Relaxed structures from a DFT study of these cases:
- MoCl5 adsorbed on a full inhibitor layer of ethanol (bound by EtOH + OH* → C2H5O* + H2O; 5.6 per nm²) on Cu2O(100) with 5.6 bridging OH per nm² (a model of copper's native oxide)
- the reaction [C2H5O]* + MoCl5 → Cl* + [C2H5O]MoCl4 at a full inhibitor layer of ethanol (bound by EtOH + OH* → C2H5O* + H2O; 5.6 per nm²) on Cu2O(100) with 5.6 bridging OH per nm² (a model of copper's native oxide)
- MoCl5 adsorbed on a full inhibitor layer of ethanol (bound by EtOH + OH* → C2H5O* + H2O; 5.6 per nm²), less one molecule per cell, on Cu2O(100) with 5.6 bridging OH per nm² (a model of copper's native oxide)
- the reaction [C2H5O]* + MoCl5 → Cl* + [C2H5O]MoCl4 at a full inhibitor layer of ethanol (bound by EtOH + OH* → C2H5O* + H2O; 5.6 per nm²), less one molecule per cell, on Cu2O(100) with 5.6 bridging OH per nm² (a model of copper's native oxide)
- the reaction O-H* + MoCl5 → O-MoCl4* + HCl at a full inhibitor layer of ethanol (bound by EtOH + OH* → C2H5O* + H2O; 5.6 per nm²), less one molecule per cell, on Cu2O(100) with 5.6 bridging OH per nm² (a model of copper's native oxide)

They can include metastable forms and reference structures, such as a clean host or a free molecule. Learned potentials proposed many of the starting structures, and made any amorphous part.

A slab (C14Cl5Cu64H44MoO40, net moment 1 μB), relaxed in r2SCAN+rVV10 with the first 56 atoms held:
168
Lattice="11.9648 0 0 0 11.9648 0 0 0 27.5" pbc="T T F"
H 2.984 0.804 6.008
H 8.967 0.816 6.012
H 5.975 3.802 6.002
H 11.955 3.81 6.005
H 2.991 6.791 6.003
H 8.97 6.787 6
H 5.982 9.79 6.003
H 11.963 9.783 6.015
O 5.976 2.989 6.521
O 11.957 2.994 6.521
O 2.989 5.976 6.522
O 8.971 5.975 6.521
O 5.98 8.975 6.521
O 11.962 8.967 6.53
O 2.984 11.954 6.526
O 8.966 11.963 6.525
Cu 1.565 0.014 7.71
Cu 4.402 0.014 7.711
Cu 7.549 0.019 7.711
Cu 10.384 0.017 7.71
Cu 1.411 3.013 7.706
Cu 4.558 3.011 7.706
Cu 7.394 3.013 7.707
Cu 10.54 3.014 7.707
Cu 1.57 6.001 7.706
Cu 4.406 5.999 7.708
Cu 7.552 5.999 7.706
Cu 10.388 6.001 7.708
Cu 1.416 8.988 7.714
Cu 4.563 8.997 7.706
Cu 7.397 8.995 7.708
Cu 10.542 8.988 7.713
O 5.975 0.001 8.656
O 2.984 2.989 8.651
O 8.967 2.991 8.653
O 5.98 5.982 8.652
O 11.962 5.983 8.652
O 2.992 8.972 8.655
O 8.968 8.971 8.656
O 11.957 11.963 8.655
Cu 2.983 1.487 9.713
Cu 5.978 1.505 9.71
Cu 8.969 1.488 9.714
Cu 11.959 1.503 9.708
Cu 2.985 4.491 9.708
Cu 5.98 4.481 9.716
Cu 8.97 4.493 9.71
Cu 11.96 4.482 9.714
Cu 2.989 7.469 9.715
Cu 5.978 7.486 9.708
Cu 8.969 7.469 9.718
Cu 11.961 7.485 9.71
Cu 2.986 10.476 9.71
Cu 5.977 10.463 9.717
Cu 8.969 10.476 9.71
Cu 11.958 10.46 9.715
O 8.957 -0.001 10.79
O 0.042 2.99 10.796
O 5.932 2.989 10.8
O 2.958 5.976 10.78
O 9 5.979 10.789
O 0.011 8.97 10.786
O 5.953 8.97 10.778
O 2.975 11.962 10.792
Cu 7.451 0.008 11.849
Cu 10.482 3.019 11.823
Cu 7.483 5.969 11.826
Cu 10.468 8.981 11.831
Cu 1.51 0.027 11.897
Cu 4.439 0.016 11.899
Cu 10.45 0.026 11.862
Cu 1.51 2.982 11.915
Cu 4.466 2.955 11.915
Cu 7.442 2.989 11.855
Cu 4.427 5.94 11.875
Cu 1.505 5.957 11.898
Cu 10.471 5.984 11.897
Cu 1.484 8.969 11.882
Cu 4.492 8.981 11.885
Cu 7.437 9.008 11.859
O 5.956 0.006 12.908
O 11.954 0.044 12.926
O 8.976 3.058 12.873
O 5.964 5.937 12.863
O 2.991 8.969 12.929
O 8.965 9.018 12.874
O 2.991 2.949 13.006
O 0.014 5.964 12.958
Cu 8.955 1.471 13.818
Cu 2.918 7.369 13.826
Cu 8.845 7.411 13.762
Cu 6.078 7.492 13.821
Cu 11.773 10.397 13.797
Cu 6.225 1.535 13.937
Cu 11.718 1.613 13.86
Cu 11.718 4.434 13.928
Cu 3.022 4.537 13.948
Cu 6.232 4.467 13.914
Cu 8.981 4.612 13.884
Cu 11.882 7.551 13.869
Cu 5.985 10.387 13.883
Cu 2.819 10.497 13.92
Cu 8.999 10.567 13.862
Cu 2.721 1.367 13.955
O 8.926 0.047 14.998
O 6.425 3.03 15.001
O 11.348 3.005 15.015
O 8.761 6.056 15.027
O 6.031 8.898 14.983
O 11.645 8.991 14.99
O 2.932 6.004 15.067
O 2.484 11.842 15.174
H 1.551 11.795 15.448
H 7.994 8.913 15.668
H 1.627 9.144 15.727
H 10.853 0.179 15.799
H 4.886 5.755 15.757
H 10.691 6.289 15.763
Cl 5.638 0.087 15.98
H 8.215 3.408 15.975
C 9.802 0.137 16.135
C 3.956 6.254 16.065
C 9.653 6.373 16.112
H 4.154 7.33 16.08
C 6.967 8.954 16.07
C 0.595 9.141 16.1
C 7.229 2.971 16.188
H 1.382 4.422 16.171
Cl 3.312 2.397 16.281
H 7.375 1.918 16.437
H 0.556 2.062 16.45
C 11.837 2.906 16.375
H 9.495 7.425 16.369
H 9.587 1.086 16.635
H 6.835 6.868 16.573
H 6.843 9.923 16.554
H 9.82 10 16.583
H 0.408 10.117 16.56
H 0.67 7.077 16.695
C 0.559 4.159 16.837
H 11.836 4.999 16.89
H 10.972 2.681 17.009
H 9.63 4.459 17.111
H 6.382 4.731 17.096
C 6.746 7.841 17.061
C 0.434 8.052 17.126
C 9.612 10.948 17.087
Mo 3.524 0.19 17.161
C 6.546 3.678 17.331
C 9.422 5.508 17.324
Cl 3.648 9.842 17.289
C 3.536 5.79 17.437
H 5.584 3.211 17.539
H 3.403 4.71 17.474
H 5.764 7.932 17.524
H 11.385 8.036 17.53
H 8.594 10.933 17.478
H 8.397 5.597 17.676
H 2.61 6.276 17.743
H 0.979 3.996 17.833
H 7.5 7.901 17.851
H 1.126 8.242 17.948
H 10.309 11.052 17.922
Cl 1.307 0.195 18.026
H 10.088 5.826 18.131
H 7.16 3.617 18.233
H 4.313 6.06 18.157
Cl 4.482 0.801 19.123

A slab (C14Cl5Cu64H44MoO40, net moment 3 μB), relaxed in r2SCAN+rVV10 with the first 56 atoms held:
168
Lattice="11.9648 0 0 0 11.9648 0 0 0 27.5" pbc="T T F"
H 2.984 0.804 6.008
H 8.967 0.816 6.012
H 5.975 3.802 6.002
H 11.955 3.81 6.005
H 2.991 6.791 6.003
H 8.97 6.787 6
H 5.982 9.79 6.003
H 11.963 9.783 6.015
O 5.976 2.989 6.521
O 11.957 2.994 6.521
O 2.989 5.976 6.522
O 8.971 5.975 6.521
O 5.98 8.975 6.521
O 11.962 8.967 6.53
O 2.984 11.954 6.526
O 8.966 11.963 6.525
Cu 1.565 0.014 7.71
Cu 4.402 0.014 7.711
Cu 7.549 0.019 7.711
Cu 10.384 0.017 7.71
Cu 1.411 3.013 7.706
Cu 4.558 3.011 7.706
Cu 7.394 3.013 7.707
Cu 10.54 3.014 7.707
Cu 1.57 6.001 7.706
Cu 4.406 5.999 7.708
Cu 7.552 5.999 7.706
Cu 10.388 6.001 7.708
Cu 1.416 8.988 7.714
Cu 4.563 8.997 7.706
Cu 7.397 8.995 7.708
Cu 10.542 8.988 7.713
O 5.975 0.001 8.656
O 2.984 2.989 8.651
O 8.967 2.991 8.653
O 5.98 5.982 8.652
O 11.962 5.983 8.652
O 2.992 8.972 8.655
O 8.968 8.971 8.656
O 11.957 11.963 8.655
Cu 2.983 1.487 9.713
Cu 5.978 1.505 9.71
Cu 8.969 1.488 9.714
Cu 11.959 1.503 9.708
Cu 2.985 4.491 9.708
Cu 5.98 4.481 9.716
Cu 8.97 4.493 9.71
Cu 11.96 4.482 9.714
Cu 2.989 7.469 9.715
Cu 5.978 7.486 9.708
Cu 8.969 7.469 9.718
Cu 11.961 7.485 9.71
Cu 2.986 10.476 9.71
Cu 5.977 10.463 9.717
Cu 8.969 10.476 9.71
Cu 11.958 10.46 9.715
O 2.965 -0.001 10.792
O 0 2.991 10.788
O 5.979 2.988 10.787
O 2.98 5.98 10.783
O 8.979 5.977 10.788
O 0.091 8.969 10.79
O 5.96 8.968 10.791
O 8.878 11.962 10.786
Cu 1.427 0.015 11.809
Cu 10.378 0.017 11.84
Cu 7.486 8.96 11.819
Cu 10.538 8.961 11.82
Cu 1.486 3.037 11.875
Cu 4.5 2.99 11.869
Cu 7.453 2.967 11.885
Cu 10.472 2.968 11.865
Cu 7.482 5.922 11.85
Cu 1.508 5.989 11.878
Cu 4.451 5.971 11.877
Cu 10.468 5.979 11.868
Cu 1.551 9.008 11.921
Cu 4.507 9.011 11.915
Cu 4.418 11.945 11.919
Cu 7.402 11.948 11.892
O 9.016 8.942 12.839
O 11.887 0.047 12.871
O 8.967 2.946 12.919
O 3.007 3.06 12.92
O 5.969 5.888 12.894
O 0.007 5.986 12.925
O 3.042 9.069 13.012
O 5.914 11.916 12.982
Cu 8.949 1.363 13.85
Cu 2.631 1.524 13.835
Cu 8.997 7.362 13.785
Cu 11.839 10.419 13.809
Cu 9.058 10.483 13.848
Cu 11.901 1.593 13.894
Cu 5.948 4.345 13.879
Cu 11.857 4.406 13.853
Cu 9.029 4.511 13.876
Cu 2.982 4.607 13.903
Cu 6.261 7.41 13.858
Cu 2.913 7.468 13.898
Cu 11.921 7.563 13.869
Cu 6.238 10.358 13.891
Cu 2.66 10.644 13.901
Cu 6.005 1.501 13.95
O 2.107 0.132 14.9
O 6.424 8.864 14.937
O 8.944 5.967 14.998
O 11.753 9.003 15.005
O 8.965 11.9 15.021
O 5.94 2.95 15.071
O 11.725 3.02 15.062
O 2.841 6.035 15.05
H 10.939 0.098 15.681
H 7.9 3.228 15.716
H 10.889 6.072 15.732
H 1.751 9.125 15.697
H 2.57 0.24 15.761
H 4.797 6.229 15.753
H 8.291 8.854 15.839
H 1.677 3.011 15.909
C 9.916 0.095 16.092
C 6.899 3.056 16.142
C 9.854 6.086 16.104
C 7.227 8.883 16.124
C 0.73 9.111 16.099
C 0.633 3.18 16.207
C 3.776 6.132 16.153
H 7.161 0.94 16.425
Cl 4.135 10.051 16.377
H 9.745 1.084 16.528
H 3.929 4.009 16.532
H 0.553 4.225 16.529
H 7.055 6.78 16.529
H 0.796 7.021 16.602
H 9.689 7.069 16.558
H 7.049 9.841 16.623
H 0.559 10.077 16.585
H 6.633 3.947 16.721
H 9.835 4.013 16.657
H 3.549 7.055 16.696
H 9.984 10.002 16.711
H 0.394 1.207 17.041
C 6.898 1.826 17.012
C 6.888 7.734 17.04
C 3.681 4.934 17.062
C 9.651 4.987 17.115
C 0.594 7.981 17.087
C 9.787 10.987 17.143
C 0.258 2.25 17.331
H 5.853 7.796 17.376
Cl 3.44 1.064 17.504
H 5.92 1.668 17.463
H 2.679 4.843 17.484
H 8.638 5.008 17.52
H 11.562 7.961 17.532
H 11.19 2.409 17.647
H 8.793 10.992 17.592
H 7.636 1.937 17.811
H 4.381 5.05 17.893
H 10.354 5.112 17.942
H 7.529 7.767 17.925
H 1.323 8.114 17.89
H 10.522 11.164 17.933
H 0.915 2.428 18.184
Mo 3.66 10.798 18.489
Cl 1.518 10.982 19.215
Cl 3.83 8.587 19.287
Cl 5.378 11.538 19.744

A slab (C14Cl5Cu64H44MoO40, net moment 1 μB), relaxed in r2SCAN+rVV10 with the first 56 atoms held:
168
Lattice="11.9648 0 0 0 11.9648 0 0 0 27.5" pbc="T T F"
H 2.984 0.804 6.008
H 8.967 0.816 6.012
H 5.975 3.802 6.002
H 11.955 3.81 6.005
H 2.991 6.791 6.003
H 8.97 6.787 6
H 5.982 9.79 6.003
H 11.963 9.783 6.015
O 5.976 2.989 6.521
O 11.957 2.994 6.521
O 2.989 5.976 6.522
O 8.971 5.975 6.521
O 5.98 8.975 6.521
O 11.962 8.967 6.53
O 2.984 11.954 6.526
O 8.966 11.963 6.525
Cu 1.565 0.014 7.71
Cu 4.402 0.014 7.711
Cu 7.549 0.019 7.711
Cu 10.384 0.017 7.71
Cu 1.411 3.013 7.706
Cu 4.558 3.011 7.706
Cu 7.394 3.013 7.707
Cu 10.54 3.014 7.707
Cu 1.57 6.001 7.706
Cu 4.406 5.999 7.708
Cu 7.552 5.999 7.706
Cu 10.388 6.001 7.708
Cu 1.416 8.988 7.714
Cu 4.563 8.997 7.706
Cu 7.397 8.995 7.708
Cu 10.542 8.988 7.713
O 5.975 0.001 8.656
O 2.984 2.989 8.651
O 8.967 2.991 8.653
O 5.98 5.982 8.652
O 11.962 5.983 8.652
O 2.992 8.972 8.655
O 8.968 8.971 8.656
O 11.957 11.963 8.655
Cu 2.983 1.487 9.713
Cu 5.978 1.505 9.71
Cu 8.969 1.488 9.714
Cu 11.959 1.503 9.708
Cu 2.985 4.491 9.708
Cu 5.98 4.481 9.716
Cu 8.97 4.493 9.71
Cu 11.96 4.482 9.714
Cu 2.989 7.469 9.715
Cu 5.978 7.486 9.708
Cu 8.969 7.469 9.718
Cu 11.961 7.485 9.71
Cu 2.986 10.476 9.71
Cu 5.977 10.463 9.717
Cu 8.969 10.476 9.71
Cu 11.958 10.46 9.715
O 8.911 0 10.787
O 0.038 2.99 10.786
O 6.017 2.989 10.801
O 2.945 5.976 10.778
O 8.972 5.978 10.787
O 0.017 8.97 10.794
O 5.936 8.971 10.78
O 2.991 11.96 10.794
Cu 1.545 2.953 11.84
Cu 7.464 5.973 11.835
Cu 10.466 8.975 11.835
Cu 10.41 11.951 11.843
Cu 4.437 0.036 11.927
Cu 7.425 0.025 11.872
Cu 4.529 2.944 11.878
Cu 7.506 3.004 11.896
Cu 10.521 3.023 11.867
Cu 4.414 5.931 11.871
Cu 1.476 6.005 11.877
Cu 10.439 6.014 11.894
Cu 1.486 8.965 11.905
Cu 4.481 8.973 11.898
Cu 7.421 9.002 11.86
Cu 1.508 11.933 11.88
O 3.027 2.898 12.92
O 9.035 3.074 12.935
O 5.945 5.929 12.867
O 11.946 6.058 12.939
O 8.951 9.001 12.87
O 11.926 11.898 12.876
O 5.947 0.055 12.952
O 2.993 8.958 12.964
Cu 0.01 1.514 13.806
Cu 8.999 1.475 13.842
Cu 0.093 4.469 13.838
Cu 2.883 4.504 13.823
Cu 8.849 7.409 13.785
Cu 6.021 7.488 13.82
Cu 11.787 10.346 13.847
Cu 2.774 1.336 13.909
Cu 6.243 4.476 13.929
Cu 9.007 4.634 13.921
Cu 2.893 7.385 13.903
Cu 11.888 7.596 13.93
Cu 5.952 10.414 13.884
Cu 8.984 10.552 13.857
Cu 6.226 1.568 14.002
Cu 2.86 10.487 13.958
O 0.215 2.974 14.887
O 8.938 0.035 14.991
O 2.813 5.922 15.007
O 5.962 8.911 14.962
O 6.435 3.071 15.054
O 8.795 6.069 15.069
O 11.647 8.997 15.098
O 2.556 11.856 15.187
H 1.625 11.845 15.473
H 4.691 6.454 15.744
H 7.916 8.902 15.677
H 10.858 0.099 15.808
H 10.737 6.189 15.808
H 1.618 8.995 15.883
H 8.216 3.532 16.003
C 3.823 5.858 16.049
Cl 5.693 0.14 16.062
C 9.805 0.093 16.137
H 10.523 3.222 16.108
H 4.15 4.821 16.145
C 9.71 6.392 16.137
C 6.884 8.952 16.063
Cl 3.358 2.47 16.207
C 7.255 3.048 16.229
C 11.597 3.006 16.203
C 0.586 9.157 16.218
H 9.645 7.471 16.309
H 7.453 2.003 16.479
H 9.616 1.045 16.642
H 11.715 2.016 16.643
H 0.333 5.007 16.602
H 6.782 6.863 16.557
H 6.759 9.917 16.553
H 9.747 9.958 16.577
H 0.511 10.191 16.568
C 6.63 7.833 17.036
C 0.333 4.019 17.071
H 6.349 4.776 17.142
H 0.37 7.18 17.058
C 9.565 10.909 17.083
Mo 3.543 0.307 17.171
H 1.365 3.714 17.23
H 9.526 4.581 17.313
H 2.966 7.403 17.276
C 6.564 3.732 17.383
C 9.404 5.657 17.419
C 3.268 6.358 17.356
H 5.615 7.897 17.426
C 0.253 8.223 17.353
Cl 3.627 9.974 17.415
H 8.543 10.929 17.463
H 5.629 3.224 17.619
H 2.41 5.761 17.665
H 11.2 8.386 17.71
H 8.39 5.86 17.755
Cl 1.275 0.377 17.926
H 7.325 7.916 17.876
H 10.257 10.986 17.925
H 11.805 4.09 18.042
H 4.031 6.283 18.135
H 10.096 5.997 18.193
H 0.938 8.421 18.18
H 7.202 3.708 18.269
Cl 4.426 0.985 19.145

A slab (C14Cu64H44O40), relaxed in r2SCAN+rVV10 with the first 56 atoms held:
162
Lattice="11.9648 0 0 0 11.9648 0 0 0 25" pbc="T T F"
H 2.984 0.804 6.008
H 8.967 0.816 6.012
H 5.975 3.802 6.002
H 11.955 3.81 6.005
H 2.991 6.791 6.003
H 8.97 6.787 6
H 5.982 9.79 6.003
H 11.963 9.783 6.015
O 5.976 2.989 6.521
O 11.957 2.994 6.521
O 2.989 5.976 6.522
O 8.971 5.975 6.521
O 5.98 8.975 6.521
O 11.962 8.967 6.53
O 2.984 11.954 6.526
O 8.966 11.963 6.525
Cu 1.565 0.014 7.71
Cu 4.402 0.014 7.711
Cu 7.549 0.019 7.712
Cu 10.384 0.017 7.71
Cu 1.411 3.013 7.706
Cu 4.558 3.011 7.706
Cu 7.394 3.013 7.707
Cu 10.54 3.014 7.707
Cu 1.57 6.001 7.707
Cu 4.406 5.999 7.708
Cu 7.552 5.999 7.706
Cu 10.388 6.001 7.708
Cu 1.416 8.988 7.714
Cu 4.563 8.997 7.707
Cu 7.397 8.995 7.708
Cu 10.542 8.988 7.713
O 5.975 0.001 8.656
O 2.984 2.989 8.651
O 8.967 2.991 8.653
O 5.98 5.982 8.652
O 11.962 5.983 8.652
O 2.992 8.972 8.655
O 8.968 8.971 8.656
O 11.957 11.963 8.655
Cu 2.983 1.487 9.713
Cu 5.978 1.505 9.71
Cu 8.969 1.488 9.714
Cu 11.959 1.503 9.708
Cu 2.985 4.491 9.708
Cu 5.98 4.481 9.716
Cu 8.97 4.493 9.71
Cu 11.96 4.482 9.714
Cu 2.989 7.469 9.715
Cu 5.978 7.486 9.708
Cu 8.969 7.469 9.718
Cu 11.961 7.485 9.71
Cu 2.986 10.476 9.71
Cu 5.977 10.463 9.717
Cu 8.969 10.476 9.71
Cu 11.958 10.46 9.715
O 2.968 -0.001 10.78
O 8.95 -0.001 10.78
O 6.039 2.991 10.798
O 11.95 2.99 10.796
O 2.968 5.979 10.795
O 8.949 5.974 10.799
O 0.023 8.969 10.787
O 5.966 8.969 10.782
Cu 4.46 0.009 11.845
Cu 1.503 3.016 11.842
Cu 7.458 8.943 11.848
Cu 10.496 8.933 11.85
Cu 1.474 11.951 11.844
Cu 4.531 3.017 11.852
Cu 7.501 2.979 11.931
Cu 10.488 2.987 11.919
Cu 1.475 5.988 11.88
Cu 4.446 5.974 11.898
Cu 7.456 5.952 11.88
Cu 10.424 5.966 11.902
Cu 1.496 8.991 11.884
Cu 4.493 8.982 11.873
Cu 10.421 11.949 11.869
Cu 7.469 11.96 11.86
O 5.96 -0.001 12.894
O 3.015 3.053 12.891
O 8.98 8.906 12.871
O 3.002 9.029 12.935
O 11.934 11.924 12.897
O 9.004 2.964 13.013
O 5.957 5.958 12.953
O 11.935 5.986 12.951
Cu 0.133 1.55 13.79
Cu 5.893 1.586 13.808
Cu 8.846 7.326 13.802
Cu 2.915 7.42 13.812
Cu 5.967 10.389 13.832
Cu 11.943 10.354 13.844
Cu 8.926 10.514 13.76
Cu 8.986 1.363 13.924
Cu 3.014 1.483 13.85
Cu 0.157 4.414 13.881
Cu 5.973 4.397 13.927
Cu 2.966 4.599 13.892
Cu 6.023 7.549 13.879
Cu 0.049 7.565 13.895
Cu 3.016 10.614 13.864
Cu 8.897 4.542 13.953
O 3.03 0.069 15.05
O 0.367 2.94 14.982
O 2.833 6.043 15.045
O 5.953 8.992 15.04
O 8.845 11.855 15.041
O 5.845 2.946 15.063
O 8.749 5.993 15.096
O 11.905 8.984 15.087
H 2.197 0.082 15.538
H 7.932 9.037 15.697
H 7.789 3.019 15.813
H 10.705 5.898 15.814
H 4.787 6.022 15.774
H 1.908 9.139 15.767
H 10.756 11.897 15.87
H 10.542 3.143 16.018
C 6.774 2.731 16.132
C 3.76 6.204 16.127
C 6.906 9.101 16.1
C 9.722 11.636 16.149
C 11.584 2.841 16.196
C 9.7 6.194 16.152
C 0.879 9.09 16.16
H 6.8 1.658 16.351
H 9.747 7.268 16.368
H 9.728 10.563 16.382
H 11.567 1.791 16.505
H 3.718 7.25 16.457
H 0.937 6.989 16.57
H 6.8 10.094 16.552
H 6.802 7.034 16.654
H 0.685 10.036 16.685
H 3.438 4.237 16.912
H 0.317 4.721 16.978
H 9.24 1.529 17.137
H 6.316 4.575 17.133
C 0.746 7.921 17.108
C 6.688 8.013 17.125
H 9.24 4.362 17.196
C 0.26 3.673 17.279
C 3.419 5.272 17.262
C 9.269 0.46 17.357
C 6.363 3.507 17.359
C 9.305 5.433 17.396
H 1.273 3.32 17.471
H 11.709 7.885 17.543
H 5.689 8.085 17.559
H 8.27 0.146 17.665
H 5.383 3.178 17.705
H 2.427 5.49 17.655
H 8.337 5.769 17.765
H 1.474 8.006 17.919
H 7.423 8.098 17.93
H 4.146 5.377 18.07
H 9.956 0.298 18.193
H 7.087 3.357 18.164
H 11.648 3.607 18.205
H 10.048 5.59 18.18

A slab (C14Cl5Cu64H44MoO40, net moment 1 μB), relaxed in r2SCAN+rVV10 with the first 56 atoms held:
168
Lattice="11.9648 0 0 0 11.9648 0 0 0 27.5" pbc="T T F"
H 2.984 0.804 6.008
H 8.967 0.816 6.012
H 5.975 3.802 6.002
H 11.955 3.81 6.005
H 2.991 6.791 6.003
H 8.97 6.787 6
H 5.982 9.79 6.003
H 11.963 9.783 6.015
O 5.976 2.989 6.521
O 11.957 2.994 6.521
O 2.989 5.976 6.522
O 8.971 5.975 6.521
O 5.98 8.975 6.521
O 11.962 8.967 6.53
O 2.984 11.954 6.526
O 8.966 11.963 6.525
Cu 1.565 0.014 7.71
Cu 4.402 0.014 7.711
Cu 7.549 0.019 7.711
Cu 10.384 0.017 7.71
Cu 1.411 3.013 7.706
Cu 4.558 3.011 7.706
Cu 7.394 3.013 7.707
Cu 10.54 3.014 7.707
Cu 1.57 6.001 7.706
Cu 4.406 5.999 7.708
Cu 7.552 5.999 7.706
Cu 10.388 6.001 7.708
Cu 1.416 8.988 7.714
Cu 4.563 8.997 7.706
Cu 7.397 8.995 7.708
Cu 10.542 8.988 7.713
O 5.975 0.001 8.656
O 2.984 2.989 8.651
O 8.967 2.991 8.653
O 5.98 5.982 8.652
O 11.962 5.983 8.652
O 2.992 8.972 8.655
O 8.968 8.971 8.656
O 11.957 11.963 8.655
Cu 2.983 1.487 9.713
Cu 5.978 1.505 9.71
Cu 8.969 1.488 9.714
Cu 11.959 1.503 9.708
Cu 2.985 4.491 9.708
Cu 5.98 4.481 9.716
Cu 8.97 4.493 9.71
Cu 11.96 4.482 9.714
Cu 2.989 7.469 9.715
Cu 5.978 7.486 9.708
Cu 8.969 7.469 9.718
Cu 11.961 7.485 9.71
Cu 2.986 10.476 9.71
Cu 5.977 10.463 9.717
Cu 8.969 10.476 9.71
Cu 11.958 10.46 9.715
O 8.946 -0.001 10.794
O 0.033 2.99 10.792
O 5.948 2.989 10.799
O 2.959 5.975 10.782
O 8.998 5.98 10.79
O 5.954 8.971 10.781
O 11.961 8.97 10.783
O 3.002 11.961 10.79
Cu 10.483 3.016 11.831
Cu 7.483 5.971 11.833
Cu 10.46 8.988 11.835
Cu 1.524 0.029 11.874
Cu 4.446 0.015 11.923
Cu 7.454 0.007 11.876
Cu 10.45 0.031 11.854
Cu 1.504 2.996 11.901
Cu 4.472 2.976 11.901
Cu 7.46 2.999 11.853
Cu 4.431 5.942 11.876
Cu 1.501 5.953 11.898
Cu 10.468 5.986 11.901
Cu 1.47 8.938 11.872
Cu 4.481 8.934 11.869
Cu 7.44 9.008 11.856
O 0.006 0.049 12.896
O 5.958 0.009 12.946
O 8.984 3.053 12.887
O 5.966 5.948 12.872
O 2.978 8.891 12.912
O 8.96 9.027 12.881
O 2.989 2.97 12.981
O 0.01 5.97 12.962
Cu 8.998 1.465 13.828
Cu 8.86 7.416 13.762
Cu 6.087 7.506 13.825
Cu 11.816 10.415 13.788
Cu 2.799 1.374 13.925
Cu 6.223 1.548 13.934
Cu 11.776 1.602 13.863
Cu 11.756 4.437 13.938
Cu 6.228 4.464 13.906
Cu 9 4.618 13.881
Cu 2.919 7.324 13.863
Cu 11.891 7.557 13.875
Cu 2.9 10.43 13.898
Cu 5.993 10.407 13.917
Cu 9.027 10.574 13.869
Cu 3.019 4.518 13.982
O 8.972 0.045 15.019
O 6.418 3.031 15.008
O 11.422 2.994 15.02
O 8.785 6.061 15.028
O 6.054 8.913 14.993
O 11.681 9.012 14.981
O 2.713 11.833 15.031
O 2.942 5.976 15.116
H 8.018 8.91 15.673
H 1.671 9.092 15.717
H 10.913 0.16 15.788
H 4.874 5.611 15.815
H 10.71 6.287 15.779
H 8.216 3.519 15.921
H 4.272 7.26 16.048
C 9.868 0.121 16.139
C 3.992 6.204 16.093
C 9.669 6.375 16.118
C 6.993 8.951 16.077
C 0.64 9.171 16.084
Cl 5.695 0.129 16.198
C 7.282 2.987 16.151
H 1.384 4.465 16.224
H 7.538 1.942 16.342
Cl 3.322 2.487 16.321
C 11.889 2.895 16.386
H 9.515 7.428 16.375
H 0.637 2.074 16.46
H 0.515 10.182 16.482
H 6.838 6.86 16.558
H 6.874 9.914 16.576
H 9.879 9.982 16.567
Mo 3.407 0.084 16.738
H 9.666 1.067 16.651
H 0.595 7.138 16.788
C 0.559 4.167 16.871
H 11.805 4.982 16.918
H 11.019 2.639 17.002
H 9.645 4.464 17.127
C 6.765 7.829 17.057
C 9.683 10.925 17.084
H 6.352 4.63 17.195
C 0.408 8.147 17.164
C 9.423 5.512 17.33
Cl 3.667 9.755 17.313
C 6.598 3.579 17.36
C 3.539 5.858 17.49
H 5.787 7.93 17.526
H 8.67 10.91 17.487
H 5.673 3.041 17.564
H 3.333 4.794 17.592
H 11.353 8.205 17.551
H 8.39 5.593 17.66
H 2.649 6.429 17.756
H 7.526 7.871 17.841
H 0.966 4.012 17.873
H 10.392 11.014 17.911
H 1.102 8.342 17.983
Cl 1.495 0.215 18.14
H 10.07 5.841 18.147
H 7.252 3.512 18.233
H 4.331 6.123 18.195
Cl 4.531 0.688 19.288
H 3.289 0.637 19.652
